Relaxed structures from a DFT study of these cases:
- an O vacancy with added NH near the interface of amorphous HfO2 on amorphous In2O3
- an O vacancy near the interface of amorphous HfO2 on amorphous In2O3

They can include metastable forms and reference structures, such as a clean host or a free molecule. Learned potentials proposed many of the starting structures, and made any amorphous part.

A periodic cell (HHf40In52NO157, charge +1, net moment 1 μB), relaxed in r2SCAN:
251
Lattice="11 0 0 0 11 0 0 0 26.2338" pbc="T T T"
O 10.894 9.508 0.003
O 9.546 7.145 0.248
Hf 7.727 8.139 0.199
Hf 5.682 5.437 0.343
O 5.845 9.448 0.287
O 0.018 4.59 0.433
In 1.859 5.69 0.51
O 3.972 6.399 0.507
In 9.853 0.252 0.627
O 1.085 0.853 0.577
O 7.749 0.896 0.747
O 2.744 3.683 1.01
O 2.78 9.681 1.099
In 4.272 8.27 1.335
In 5.755 0.34 1.405
In 0.785 2.933 1.453
O 3.809 1.274 1.598
O 6.623 7.105 1.629
O 8.703 9.352 1.634
O 9.938 1.989 1.909
In 10.759 8.304 1.851
In 7.962 2.857 2.062
O 5.616 4.589 2.138
O 1.557 7.226 2.05
In 2.146 0.16 2.436
O 6.134 2.014 2.653
In 4.21 3.071 2.7
O 1.038 4.744 2.942
O 0.218 10.18 3.061
O 8.273 4.669 3.186
O 1.409 1.95 3.326
O 4.312 7.486 3.332
In 7.569 9.184 3.315
O 5.707 10.178 3.255
In 6.498 5.959 3.461
In 10.2 5.35 3.671
O 10.046 7.475 3.727
In 2.411 6.407 3.754
In 10.336 1.385 3.934
O 8.302 1.927 4.091
O 3.507 4.515 4.204
O 2.744 10.505 4.446
O 7.144 7.612 4.505
In 6.417 0.927 4.564
O 4.384 2.021 4.62
In 1.577 3.6 4.721
O 10.44 3.393 4.785
In 4.33 9.029 4.794
O 8.029 10.375 4.95
In 0.832 9.507 4.974
O 2.3 7.998 5.25
In 8.316 3.614 5.427
O 6.432 5.056 5.426
O 1.244 5.576 5.597
In 8.94 7.551 5.626
O 10.833 0.435 5.731
O 9.26 5.526 5.733
In 4.847 3.73 5.807
In 3.279 0.885 6.023
O 5.236 10.728 6.129
O 6.726 2.424 6.179
O 1.839 2.477 6.48
O 10.433 8.832 6.47
O 4.66 7.959 6.62
In 9.09 10.522 6.684
In 2.642 6.666 6.962
In 10.737 5.014 7.119
In 6.028 6.353 7.147
O 4.204 5.2 7.241
O 7.619 7.893 7.22
O 4.256 2.348 7.412
O 9.609 3.126 7.421
In 0.229 1.685 7.544
H 2.69 9.639 7.526
N 2.375 10.616 7.58
In 6.031 1.344 7.803
In 5.814 9.326 7.865
O 1.598 4.972 8.147
O 7.486 10.793 8.084
O 10.277 0.013 8.405
O 10.178 6.592 8.435
In 2.971 3.519 8.527
O 7.295 5.148 8.6
O 1.793 7.664 8.565
In 0.21 8.966 8.657
O 4.69 10.918 8.951
In 8.239 7.125 9.14
O 5.936 7.621 9.108
O 1.495 2.055 9.333
In 8.665 3.477 9.339
O 6.606 2.373 9.552
In 2.589 0.232 9.701
In 0.831 5.974 9.802
O 9.437 8.86 9.752
O 10.495 4.28 9.87
In 8.635 10.817 10.019
O 4.012 4.111 10.196
In 5.999 4.466 10.155
O 1.265 9.845 10.434
O 9.304 1.791 10.602
In 5.578 0.816 10.787
O 6.629 9.993 10.806
In 0.334 2.837 11.097
O 7.869 7.276 11.228
In 5.626 7.972 11.161
O 3.608 1.025 11.334
O 7.812 4.25 11.27
O 3.509 7.39 11.26
O 1.64 4.74 11.526
O 0.389 7.13 11.456
O 5.699 5.862 11.72
In 9.624 8.253 11.871
In 1.935 8.555 11.926
In 3.634 5.388 11.984
O 8.963 10.284 12.094
In 8.256 2.583 12.418
O 6.673 1.222 12.462
O 1.027 1.668 12.761
O 10.195 3.674 12.829
In 7.629 5.819 12.769
In 3.075 2.183 12.996
In 0.189 5.502 12.99
O 4.419 3.69 13.129
O 5.792 8.661 13.171
In 7.079 10.283 13.183
O 0.165 9.002 13.322
O 9.456 6.76 13.447
O 3.105 9.062 13.565
In 10.215 10.817 13.655
O 9.242 1.607 14.017
O 7.19 3.528 14.154
O 3.96 6.09 14.17
O 1.513 4.049 14.254
O 3.658 1.008 14.596
Hf 0.131 2.662 14.57
O 6.661 6.051 14.594
Hf 4.517 8.103 14.737
O 8.779 9.375 14.661
Hf 5.367 4.337 14.82
O 0.775 6.489 14.764
In 2.235 10.452 14.807
O 6.877 0.368 15.127
O 0.495 0.565 15.148
Hf 10.446 8.003 15.183
Hf 2.414 5.532 15.538
Hf 7.924 2.241 15.611
O 9.674 3.651 15.637
O 1.188 8.878 15.732
O 6.206 8.471 15.818
O 3.566 3.872 15.926
O 3.856 9.772 16.082
Hf 4.914 0.641 16.201
O 5.887 2.63 16.246
O 9.2 6.545 16.274
O 3.341 7.215 16.341
Hf 7.128 6.853 16.467
Hf 8.051 10.088 16.497
O 9.127 0.842 16.569
O 0.894 2.47 16.587
O 5.678 5.374 16.726
O 10.019 9.366 16.898
Hf 9.389 4.745 17.283
Hf 0.082 0.807 17.412
O 1.728 5.083 17.381
Hf 2.269 8.562 17.387
O 8.03 3.245 17.47
O 6.244 10.75 17.484
O 3.646 1.192 17.625
Hf 2.558 3.15 17.654
O 7.816 8.389 17.769
O 1.497 10.446 17.891
Hf 6.234 4.002 18.015
O 0.653 7.51 18.11
O 7.644 5.627 18.249
O 4.39 3.459 18.558
O 10.6 4.474 18.789
Hf 9.92 8.641 18.819
O 8.478 10.403 18.814
O 10.065 1.593 19.039
O 1.484 1.708 18.953
Hf 6.567 9.698 19.133
O 3.166 9.079 19.197
Hf 2.917 0.184 19.377
Hf 1.201 5.852 19.363
O 5.83 7.861 19.358
O 2.124 3.921 19.645
O 3.139 6.299 19.559
O 9.056 7.208 19.899
O 4.961 10.747 19.912
Hf 0.23 2.957 20.141
O 6.129 4.48 20.087
Hf 7.145 6.417 20.206
O 10.499 9.927 20.247
Hf 8.941 0.615 20.433
Hf 4.087 3.689 20.529
Hf 4.025 7.696 20.494
O 7.206 1.815 20.598
O 0.503 7.443 20.63
O 3.665 1.724 20.79
O 7.189 10.257 21.063
O 0.281 4.929 21.189
O 1.926 10.778 21.212
O 8.427 5.149 21.287
O 9.581 2.503 21.353
Hf 5.625 0.796 21.536
O 5.481 6.671 21.487
Hf 0.853 9.117 21.717
Hf 7.451 3.505 21.839
Hf 9.904 6.543 21.832
O 1.09 2.487 22.001
O 3.196 4.737 21.989
O 7.804 7.608 21.993
O 2.79 8.095 22.028
O 5.373 2.866 22.156
O 9.335 0.138 22.381
O 10.024 8.536 22.628
O 4.267 10.936 22.734
Hf 2.477 1.081 22.824
Hf 8.062 9.569 22.886
Hf 1.323 4.459 23.022
O 6.46 4.802 23.196
O 0.682 6.483 23.193
Hf 10.239 1.806 23.293
Hf 6.469 6.825 23.357
O 6.798 0.343 23.53
O 8.214 2.801 23.529
Hf 4.446 4.409 23.622
O 6.176 8.854 23.645
O 0.823 0.617 23.838
O 3 2.834 23.823
O 1.171 9.059 23.805
O 9.255 6.285 23.89
O 4.548 6.457 23.922
O 10.765 3.673 24.02
Hf 2.634 7.329 23.982
O 2.504 5.239 24.523
Hf 5.044 10.321 24.534
Hf 10.493 7.882 24.667
O 8.611 9.022 24.793
O 3.157 0.442 24.864
O 3.542 8.918 24.921
O 9.368 1.149 25.031
Hf 7.44 1.789 25.109
In 9.429 4.778 25.352
O 6.903 6.572 25.384
O 5.013 3.871 25.505
Hf 1.79 10.107 25.54
O 5.504 1.12 25.603
O 1.302 7.393 25.6
In 3.56 2.245 25.883
O 7.829 3.659 26.226

A periodic cell (HHf40In52NO157), relaxed in r2SCAN:
251
Lattice="11 0 0 0 11 0 0 0 26.2338" pbc="T T T"
O 10.893 9.494 0.031
O 9.526 7.137 0.237
Hf 7.741 8.14 0.205
Hf 5.602 5.479 0.333
O 5.843 9.476 0.255
O 10.996 4.585 0.426
O 3.912 6.453 0.521
In 9.838 0.251 0.606
O 1.074 0.828 0.583
In 1.814 5.713 0.573
O 7.732 0.9 0.736
O 2.726 3.692 0.999
O 2.798 9.667 1.117
In 5.737 0.351 1.391
In 0.776 2.92 1.439
In 4.337 8.295 1.399
O 3.787 1.278 1.59
O 6.55 7.18 1.639
O 8.698 9.375 1.636
O 9.921 1.986 1.884
In 10.754 8.382 1.945
In 7.939 2.854 2.045
O 5.571 4.619 2.117
O 1.505 7.247 2.096
In 2.139 0.143 2.462
O 6.103 2.025 2.641
In 4.187 3.071 2.708
O 1.017 4.753 2.911
O 8.219 4.675 3.132
O 0.239 10.193 3.186
O 5.683 10.156 3.211
O 1.391 1.952 3.307
In 7.552 9.166 3.316
O 4.296 7.465 3.37
In 6.455 5.969 3.466
In 10.15 5.341 3.599
O 9.877 7.439 3.644
In 2.377 6.438 3.794
In 10.306 1.375 3.908
O 8.27 1.94 4.065
O 3.489 4.513 4.195
O 2.805 10.534 4.434
O 7.08 7.62 4.528
In 6.379 0.925 4.557
O 4.363 2.009 4.642
O 10.415 3.405 4.742
In 1.557 3.602 4.692
In 4.332 9.019 4.825
O 7.975 10.393 4.934
In 0.947 9.686 5.221
O 2.303 8.023 5.288
In 8.295 3.613 5.416
O 6.408 5.038 5.422
O 1.25 5.592 5.569
In 8.929 7.559 5.608
O 10.738 0.521 5.747
O 9.238 5.53 5.667
In 4.815 3.719 5.814
In 3.256 0.861 6.099
O 5.211 10.705 6.13
O 6.714 2.412 6.177
O 1.833 2.496 6.452
O 10.38 8.864 6.458
O 4.654 7.939 6.652
In 9.045 10.539 6.675
In 10.73 5.008 7.04
In 2.631 6.687 6.991
O 4.189 5.193 7.248
In 6.029 6.34 7.158
O 7.606 7.901 7.202
O 4.242 2.335 7.447
O 9.596 3.157 7.407
N 2.068 10.496 7.432
In 0.223 1.717 7.533
H 2.719 9.702 7.457
In 6.046 1.36 7.822
In 5.818 9.323 7.861
O 1.566 4.964 8.122
O 7.472 10.782 8.09
O 10.202 0.108 8.402
O 10.108 6.477 8.39
In 2.971 3.559 8.538
O 7.285 5.155 8.599
O 1.728 7.624 8.598
In 0.368 9.191 8.584
O 4.76 10.928 8.947
In 8.27 7.165 9.111
O 5.961 7.63 9.116
O 1.51 2.073 9.307
In 8.686 3.504 9.339
In 2.669 0.252 9.514
O 6.634 2.389 9.562
O 9.557 8.867 9.702
In 0.76 6 9.757
O 10.5 4.276 9.929
In 8.677 10.814 10.003
O 4.032 4.142 10.195
In 6.021 4.477 10.165
O 1.359 9.93 10.419
O 9.317 1.805 10.62
In 5.609 0.801 10.782
O 6.675 9.984 10.848
In 0.361 2.821 11.098
O 3.621 1.045 11.246
O 7.917 7.298 11.205
In 5.662 7.982 11.164
O 7.832 4.267 11.283
O 3.556 7.412 11.26
O 1.661 4.737 11.522
O 0.445 7.138 11.462
O 5.724 5.875 11.736
In 9.686 8.269 11.825
In 1.981 8.592 11.873
In 3.643 5.404 11.97
O 9.012 10.29 12.073
In 8.274 2.59 12.415
O 6.687 1.226 12.468
O 1.051 1.673 12.776
O 10.215 3.681 12.848
In 7.663 5.851 12.755
In 3.121 2.148 12.933
In 0.224 5.509 12.976
O 4.416 3.697 13.128
O 5.818 8.656 13.185
In 7.116 10.278 13.161
O 0.202 9.025 13.314
O 9.49 6.787 13.431
O 3.122 9.069 13.554
In 10.243 10.834 13.64
O 9.254 1.609 14.02
O 7.19 3.51 14.158
O 3.982 6.098 14.176
O 1.513 4.075 14.273
O 3.677 1.006 14.572
Hf 0.149 2.677 14.565
O 6.702 6.038 14.592
O 8.788 9.392 14.646
Hf 4.526 8.113 14.729
Hf 5.379 4.338 14.807
O 0.793 6.505 14.762
In 2.241 10.454 14.79
O 6.885 0.369 15.127
O 0.509 0.573 15.157
Hf 10.459 8.01 15.158
Hf 2.429 5.541 15.537
Hf 7.932 2.238 15.61
O 9.68 3.647 15.645
O 1.194 8.889 15.734
O 6.215 8.467 15.822
O 3.577 3.877 15.93
O 3.859 9.781 16.078
Hf 4.92 0.645 16.189
O 5.892 2.63 16.252
O 9.213 6.547 16.27
O 3.351 7.226 16.346
Hf 7.139 6.849 16.46
Hf 8.056 10.087 16.487
O 9.135 0.837 16.572
O 0.902 2.482 16.593
O 5.685 5.376 16.717
O 10.017 9.352 16.886
Hf 9.395 4.748 17.28
Hf 0.093 0.815 17.404
O 1.743 5.094 17.385
Hf 2.274 8.569 17.385
O 8.034 3.246 17.474
O 6.245 10.749 17.478
O 3.648 1.192 17.618
Hf 2.567 3.158 17.649
O 7.818 8.388 17.772
O 1.494 10.448 17.9
Hf 6.237 4.004 18.007
O 0.663 7.518 18.124
O 7.647 5.63 18.248
O 4.398 3.457 18.56
O 10.608 4.479 18.787
Hf 9.918 8.643 18.81
O 8.481 10.404 18.807
O 10.073 1.593 19.035
O 1.492 1.712 18.954
Hf 6.569 9.699 19.126
O 3.171 9.078 19.202
Hf 2.92 0.186 19.376
Hf 1.208 5.858 19.368
O 5.831 7.863 19.368
O 2.129 3.924 19.644
O 3.147 6.298 19.577
O 9.065 7.205 19.896
O 4.964 10.747 19.911
Hf 0.236 2.959 20.137
O 6.132 4.485 20.086
Hf 7.147 6.42 20.207
O 10.495 9.921 20.25
Hf 8.944 0.615 20.424
Hf 4.088 3.688 20.529
Hf 4.028 7.7 20.51
O 7.205 1.812 20.59
O 0.513 7.441 20.65
O 3.664 1.724 20.787
O 7.192 10.254 21.055
O 0.284 4.932 21.189
O 1.926 10.774 21.211
O 9.581 2.506 21.341
O 8.428 5.151 21.285
Hf 5.626 0.793 21.539
O 5.485 6.673 21.502
Hf 0.851 9.117 21.731
Hf 7.45 3.504 21.827
Hf 9.903 6.546 21.835
O 1.09 2.489 21.997
O 3.196 4.736 21.989
O 7.807 7.61 21.985
O 2.789 8.086 22.047
O 5.374 2.864 22.152
O 9.33 0.139 22.372
O 10.021 8.538 22.637
O 4.26 10.938 22.731
Hf 2.47 1.076 22.827
Hf 8.057 9.571 22.881
Hf 1.319 4.46 23.027
O 6.462 4.795 23.195
O 0.657 6.475 23.216
Hf 10.233 1.807 23.283
Hf 6.493 6.815 23.369
O 6.79 0.336 23.514
O 8.209 2.79 23.51
Hf 4.444 4.41 23.62
O 6.174 8.847 23.635
O 0.811 0.616 23.824
O 3 2.83 23.822
O 1.165 9.053 23.823
O 9.215 6.291 23.882
O 10.754 3.674 24.013
O 4.566 6.449 23.954
Hf 2.637 7.321 24.005
O 2.505 5.238 24.515
Hf 5.041 10.314 24.534
Hf 10.487 7.877 24.682
O 8.604 9.031 24.797
O 3.143 0.434 24.87
O 3.543 8.918 24.913
O 9.358 1.137 25.013
Hf 7.433 1.793 25.101
In 9.412 4.785 25.346
O 6.892 6.571 25.407
O 4.995 3.886 25.509
O 5.492 1.136 25.581
O 1.3 7.389 25.611
Hf 1.8 10.085 25.57
In 3.549 2.248 25.881
O 7.84 3.63 26.199

A periodic cell (HHf40In52NO157), relaxed in r2SCAN:
251
Lattice="11 0 0 0 11 0 0 0 26.2338" pbc="T T T"
O 10.889 9.485 0.034
O 9.512 7.117 0.219
Hf 7.741 8.139 0.208
O 5.843 9.48 0.238
Hf 5.564 5.495 0.324
O 10.991 4.582 0.438
O 3.884 6.473 0.533
In 9.831 0.242 0.59
O 1.072 0.822 0.568
In 1.795 5.724 0.608
O 7.732 0.882 0.725
O 2.727 3.694 0.983
O 2.806 9.678 1.109
In 5.734 0.35 1.377
In 0.785 2.902 1.402
In 4.347 8.31 1.423
O 3.786 1.281 1.584
O 6.519 7.217 1.656
O 8.691 9.348 1.66
O 9.918 1.984 1.851
In 7.937 2.86 2.029
In 10.752 8.413 1.979
O 5.576 4.62 2.099
O 1.501 7.289 2.094
In 2.141 0.14 2.463
O 6.102 2.023 2.626
In 4.191 3.069 2.704
O 1.062 4.796 2.9
O 8.259 4.719 3.001
O 5.648 10.143 3.187
O 0.242 10.213 3.191
O 1.397 1.964 3.277
In 7.495 9.131 3.316
In 6.519 5.924 3.449
O 4.257 7.493 3.388
In 10.16 5.32 3.571
O 9.929 7.42 3.67
In 2.362 6.466 3.791
In 10.298 1.379 3.861
O 8.263 1.974 4.054
O 3.524 4.507 4.191
O 2.784 10.558 4.447
In 6.369 0.925 4.543
O 7.128 7.563 4.535
O 4.372 1.976 4.653
O 10.437 3.411 4.678
In 1.583 3.607 4.66
In 4.283 9.033 4.841
O 7.917 10.39 4.914
O 2.278 8.044 5.329
In 0.95 9.751 5.286
O 6.467 4.966 5.4
In 8.363 3.554 5.498
O 1.302 5.589 5.584
In 8.992 7.531 5.608
O 10.642 0.532 5.696
O 9.284 5.495 5.684
In 4.84 3.682 5.806
O 5.167 10.658 6.135
In 3.237 0.847 6.153
O 6.744 2.354 6.201
O 1.87 2.635 6.475
O 10.381 8.889 6.495
O 4.673 7.861 6.613
In 8.987 10.55 6.656
In 2.724 6.647 6.929
In 10.798 4.96 7.05
In 6.101 6.305 7.107
O 4.255 5.155 7.242
O 7.65 7.852 7.193
O 9.665 3.125 7.394
In 0.363 1.555 7.513
O 4.256 2.313 7.465
N 1.809 10.783 7.465
In 6.04 1.321 7.834
In 5.768 9.291 7.839
O 7.413 10.713 8.081
O 1.637 5.08 8.162
O 10.056 0.152 8.41
O 10.233 6.519 8.364
In 2.967 3.564 8.517
O 7.345 5.143 8.584
In 0.38 9.328 8.554
O 1.914 7.689 8.655
O 4.753 10.901 8.962
In 8.345 7.149 9.079
O 5.95 7.611 9.085
In 8.689 3.429 9.308
H 2.615 7.873 9.318
O 1.525 2.146 9.374
In 2.673 0.277 9.465
O 6.645 2.38 9.556
O 9.608 8.86 9.701
In 0.724 5.933 9.821
O 10.461 4.264 9.935
In 8.638 10.791 10.004
In 6.035 4.5 10.132
O 4.044 4.176 10.169
O 1.404 9.905 10.398
O 9.306 1.791 10.651
In 5.595 0.8 10.788
O 6.676 9.985 10.849
In 0.34 2.798 11.101
O 3.497 7.458 11.099
In 5.667 8.002 11.12
O 3.611 1.035 11.244
O 7.932 7.289 11.16
O 7.809 4.27 11.285
O 1.653 4.743 11.533
O 0.457 7.14 11.47
O 5.702 5.915 11.702
In 9.688 8.265 11.817
In 3.639 5.428 11.933
In 1.961 8.617 11.923
O 9.004 10.275 12.075
In 8.257 2.595 12.416
O 6.675 1.219 12.473
In 7.644 5.867 12.731
O 1.047 1.665 12.791
O 10.211 3.676 12.847
In 3.12 2.149 12.922
In 0.209 5.502 12.998
O 4.408 3.71 13.11
O 5.81 8.645 13.155
In 7.109 10.272 13.166
O 0.205 9.033 13.312
O 9.477 6.792 13.421
O 3.134 9.074 13.558
In 10.236 10.838 13.636
O 9.246 1.61 14.019
O 3.948 6.119 14.132
O 7.182 3.505 14.164
O 1.499 4.078 14.277
O 3.677 1.01 14.569
Hf 0.144 2.67 14.568
O 6.672 6.045 14.566
O 8.793 9.391 14.645
Hf 4.535 8.107 14.725
Hf 5.375 4.331 14.794
O 0.783 6.509 14.768
In 2.245 10.461 14.803
O 6.885 0.363 15.125
O 0.5 0.564 15.162
Hf 10.455 8.017 15.167
Hf 2.425 5.543 15.529
Hf 7.931 2.232 15.614
O 9.673 3.643 15.645
O 1.2 8.887 15.731
O 6.23 8.473 15.798
O 3.577 3.882 15.916
O 3.866 9.777 16.074
Hf 4.922 0.645 16.189
O 5.888 2.625 16.25
O 9.205 6.54 16.257
O 3.363 7.221 16.337
Hf 7.14 6.847 16.448
Hf 8.053 10.081 16.489
O 9.134 0.83 16.572
O 0.902 2.479 16.588
O 5.688 5.373 16.7
O 10.014 9.337 16.887
Hf 9.388 4.745 17.28
Hf 0.094 0.811 17.404
O 1.745 5.094 17.378
Hf 2.281 8.561 17.385
O 8.03 3.241 17.477
O 6.245 10.747 17.477
O 3.645 1.19 17.612
Hf 2.565 3.157 17.644
O 7.805 8.38 17.764
O 1.496 10.441 17.895
Hf 6.233 4.005 18
O 0.666 7.513 18.116
O 7.641 5.63 18.239
O 4.394 3.457 18.551
O 10.607 4.477 18.779
Hf 9.925 8.637 18.818
O 8.483 10.393 18.802
O 1.491 1.708 18.947
O 10.071 1.591 19.029
Hf 6.567 9.693 19.125
O 3.172 9.074 19.2
Hf 2.92 0.181 19.376
Hf 1.207 5.856 19.365
O 5.825 7.86 19.37
O 2.127 3.922 19.635
O 3.144 6.301 19.571
O 9.057 7.205 19.889
O 4.963 10.744 19.907
Hf 0.235 2.957 20.131
O 6.127 4.485 20.077
Hf 7.14 6.419 20.207
O 10.497 9.923 20.248
Hf 8.941 0.612 20.418
Hf 4.087 3.683 20.524
Hf 4.025 7.695 20.516
O 7.203 1.808 20.58
O 0.503 7.446 20.639
O 3.659 1.72 20.781
O 7.192 10.249 21.048
O 0.283 4.932 21.18
O 1.925 10.768 21.206
O 9.58 2.504 21.331
O 8.426 5.147 21.276
Hf 5.627 0.787 21.538
O 5.481 6.67 21.507
Hf 0.849 9.115 21.735
Hf 7.448 3.499 21.818
Hf 9.896 6.545 21.832
O 1.087 2.489 21.991
O 3.195 4.734 21.978
O 7.804 7.606 21.979
O 2.78 8.076 22.048
O 5.372 2.86 22.141
O 9.326 0.137 22.364
O 10.015 8.537 22.636
O 4.255 10.932 22.722
Hf 2.47 1.074 22.822
Hf 8.053 9.569 22.878
Hf 1.314 4.46 23.023
O 6.462 4.79 23.188
O 0.641 6.47 23.212
Hf 10.231 1.807 23.274
Hf 6.504 6.806 23.376
O 6.783 0.328 23.498
O 8.205 2.773 23.491
Hf 4.441 4.41 23.611
O 6.172 8.839 23.627
O 0.808 0.612 23.812
O 3.001 2.828 23.813
O 1.159 9.047 23.826
O 9.192 6.29 23.872
O 10.748 3.675 24.012
O 4.574 6.444 23.97
Hf 2.633 7.315 24.012
O 2.506 5.235 24.498
Hf 5.038 10.307 24.528
Hf 10.48 7.872 24.683
O 8.597 9.032 24.799
O 3.141 0.433 24.862
O 3.537 8.918 24.905
O 9.357 1.126 24.998
Hf 7.435 1.79 25.092
In 9.409 4.798 25.356
O 6.885 6.566 25.422
O 4.991 3.893 25.503
O 5.492 1.138 25.567
O 1.289 7.371 25.606
Hf 1.799 10.086 25.569
In 3.556 2.248 25.872
O 7.852 3.605 26.173

A periodic cell (HHf40In52NO157), relaxed in r2SCAN:
251
Lattice="11 0 0 0 11 0 0 0 26.2338" pbc="T T T"
O 10.892 9.489 0.019
O 9.536 7.126 0.233
Hf 7.739 8.124 0.202
Hf 5.655 5.439 0.344
O 5.842 9.449 0.267
O 0.008 4.576 0.428
In 1.841 5.688 0.53
O 3.953 6.41 0.501
In 9.84 0.244 0.615
O 1.072 0.823 0.586
O 7.733 0.899 0.742
O 2.73 3.676 1.004
O 2.788 9.657 1.109
In 5.741 0.332 1.4
In 4.308 8.265 1.363
In 0.776 2.918 1.458
O 3.792 1.262 1.593
O 6.597 7.118 1.624
O 8.704 9.367 1.621
O 9.924 1.975 1.903
In 10.772 8.343 1.91
In 7.94 2.841 2.06
O 5.583 4.588 2.132
O 1.535 7.21 2.067
In 2.139 0.135 2.458
O 6.109 2.004 2.654
In 4.192 3.046 2.72
O 1.014 4.725 2.932
O 8.227 4.658 3.157
O 0.248 10.157 3.158
O 5.708 10.153 3.224
O 1.391 1.939 3.32
O 4.322 7.442 3.338
In 7.576 9.17 3.31
In 6.449 5.963 3.469
In 10.159 5.338 3.618
O 9.912 7.443 3.645
In 2.397 6.395 3.77
In 10.314 1.374 3.933
O 8.277 1.925 4.082
O 3.494 4.489 4.2
O 2.809 10.504 4.422
O 7.087 7.621 4.51
In 6.392 0.904 4.568
O 4.362 1.983 4.653
In 1.559 3.585 4.721
O 10.415 3.4 4.78
In 4.341 8.991 4.811
O 8.019 10.365 4.946
In 0.954 9.601 5.147
O 2.329 7.978 5.245
In 8.285 3.623 5.413
O 6.407 5.026 5.424
O 1.256 5.588 5.57
In 8.923 7.584 5.597
O 9.23 5.553 5.664
O 10.777 0.515 5.761
In 4.817 3.694 5.822
In 3.274 0.812 6.108
O 5.227 10.674 6.119
O 6.714 2.403 6.179
O 1.834 2.48 6.476
O 10.417 8.848 6.46
O 4.668 7.898 6.626
In 9.088 10.542 6.689
In 10.725 5.066 7.035
In 2.658 6.691 6.986
H 1.192 0.018 7.211
In 6.035 6.321 7.163
O 7.608 7.892 7.199
O 4.191 5.168 7.256
O 9.539 3.221 7.413
N 2.042 10.506 7.428
O 4.248 2.306 7.451
In 0.157 1.857 7.58
In 6.063 1.351 7.829
In 5.804 9.312 7.841
O 1.547 4.923 8.114
O 7.487 10.774 8.088
O 10.233 0.135 8.402
O 10.121 6.501 8.419
In 2.971 3.538 8.531
O 7.278 5.161 8.616
O 1.762 7.555 8.628
In 0.403 9.11 8.595
O 4.766 10.913 8.932
In 8.266 7.178 9.112
O 5.956 7.631 9.111
O 1.5 2.076 9.328
In 8.665 3.524 9.365
In 2.663 0.22 9.47
O 6.626 2.39 9.569
O 9.567 8.875 9.694
In 0.784 5.958 9.774
O 10.496 4.259 9.933
In 8.696 10.818 9.994
O 4.016 4.136 10.199
In 6.003 4.474 10.172
O 1.364 9.904 10.409
O 9.308 1.807 10.622
In 5.602 0.783 10.773
O 6.674 9.974 10.854
In 0.358 2.808 11.109
O 3.61 1.016 11.22
O 7.917 7.302 11.204
In 5.653 7.982 11.159
O 7.817 4.266 11.297
O 3.553 7.403 11.27
O 1.655 4.729 11.533
O 0.44 7.127 11.463
O 5.718 5.875 11.738
In 9.688 8.267 11.821
In 1.977 8.582 11.877
In 3.637 5.398 11.979
O 9.013 10.289 12.069
In 8.261 2.583 12.421
O 6.671 1.221 12.465
O 1.057 1.667 12.786
In 7.654 5.86 12.755
In 3.133 2.121 12.909
O 10.209 3.672 12.85
In 0.213 5.504 12.983
O 4.408 3.686 13.128
O 5.816 8.646 13.186
In 7.111 10.272 13.151
O 0.198 9.022 13.314
O 9.483 6.787 13.433
O 3.118 9.064 13.556
In 10.235 10.826 13.646
O 9.247 1.603 14.022
O 7.18 3.499 14.163
O 3.978 6.089 14.178
O 1.497 4.08 14.282
O 3.679 0.997 14.565
Hf 0.146 2.671 14.566
O 6.696 6.03 14.594
O 8.781 9.387 14.643
Hf 4.522 8.107 14.728
Hf 5.372 4.329 14.809
O 0.79 6.507 14.764
In 2.236 10.452 14.787
O 6.879 0.362 15.126
O 0.502 0.567 15.161
Hf 10.453 8.006 15.159
Hf 2.422 5.536 15.538
Hf 7.927 2.23 15.614
O 9.673 3.639 15.646
O 1.188 8.889 15.732
O 6.209 8.461 15.823
O 3.571 3.871 15.931
O 3.853 9.776 16.078
Hf 4.916 0.638 16.187
O 5.886 2.622 16.257
O 9.207 6.54 16.27
O 3.346 7.221 16.345
Hf 7.133 6.843 16.461
Hf 8.05 10.079 16.485
O 9.129 0.829 16.574
O 0.896 2.477 16.595
O 5.679 5.368 16.718
O 10.011 9.346 16.885
Hf 9.391 4.741 17.28
Hf 0.086 0.81 17.405
O 1.737 5.088 17.386
Hf 2.269 8.566 17.38
O 8.03 3.239 17.477
O 6.241 10.743 17.478
O 3.641 1.186 17.615
Hf 2.562 3.152 17.649
O 7.816 8.383 17.771
O 1.486 10.443 17.903
Hf 6.232 3.996 18.008
O 0.658 7.512 18.118
O 7.642 5.623 18.247
O 4.393 3.449 18.561
O 10.603 4.473 18.788
Hf 9.915 8.637 18.808
O 8.478 10.399 18.809
O 10.067 1.589 19.038
O 1.487 1.707 18.956
Hf 6.567 9.695 19.126
O 3.168 9.076 19.195
Hf 2.916 0.183 19.374
Hf 1.204 5.852 19.363
O 5.829 7.859 19.36
O 2.125 3.92 19.645
O 3.143 6.293 19.57
O 9.061 7.201 19.895
O 4.961 10.743 19.911
Hf 0.232 2.955 20.138
O 6.129 4.476 20.086
Hf 7.145 6.413 20.202
O 10.492 9.917 20.248
Hf 8.942 0.609 20.428
Hf 4.086 3.684 20.529
Hf 4.025 7.697 20.498
O 7.203 1.808 20.594
O 0.508 7.436 20.641
O 3.662 1.719 20.788
O 7.189 10.251 21.058
O 0.279 4.925 21.19
O 1.923 10.773 21.211
O 9.578 2.501 21.347
O 8.426 5.144 21.282
Hf 5.623 0.788 21.539
O 5.481 6.668 21.487
Hf 0.849 9.113 21.722
Hf 7.448 3.5 21.831
Hf 9.902 6.539 21.831
O 1.087 2.484 21.999
O 3.192 4.729 21.99
O 7.804 7.603 21.987
O 2.788 8.089 22.034
O 5.371 2.859 22.154
O 9.329 0.134 22.377
O 10.021 8.531 22.631
O 4.259 10.934 22.734
Hf 2.468 1.072 22.828
Hf 8.057 9.564 22.882
Hf 1.318 4.453 23.024
O 6.456 4.795 23.19
O 0.671 6.475 23.203
Hf 10.23 1.804 23.289
Hf 6.474 6.816 23.358
O 6.79 0.335 23.522
O 8.205 2.791 23.519
Hf 4.442 4.403 23.621
O 6.171 8.847 23.632
O 0.81 0.616 23.831
O 2.997 2.825 23.823
O 1.166 9.054 23.812
O 9.239 6.281 23.881
O 4.549 6.448 23.923
O 10.754 3.671 24.016
Hf 2.633 7.32 23.988
O 2.502 5.232 24.52
Hf 5.039 10.31 24.534
Hf 10.49 7.873 24.673
O 8.605 9.018 24.792
O 3.144 0.43 24.869
O 3.542 8.911 24.912
O 9.356 1.141 25.024
Hf 7.429 1.79 25.107
In 9.418 4.783 25.356
O 6.894 6.564 25.385
O 5.006 3.867 25.503
O 5.494 1.119 25.593
O 1.304 7.387 25.602
Hf 1.795 10.084 25.562
In 3.552 2.239 25.885
O 7.825 3.647 26.215
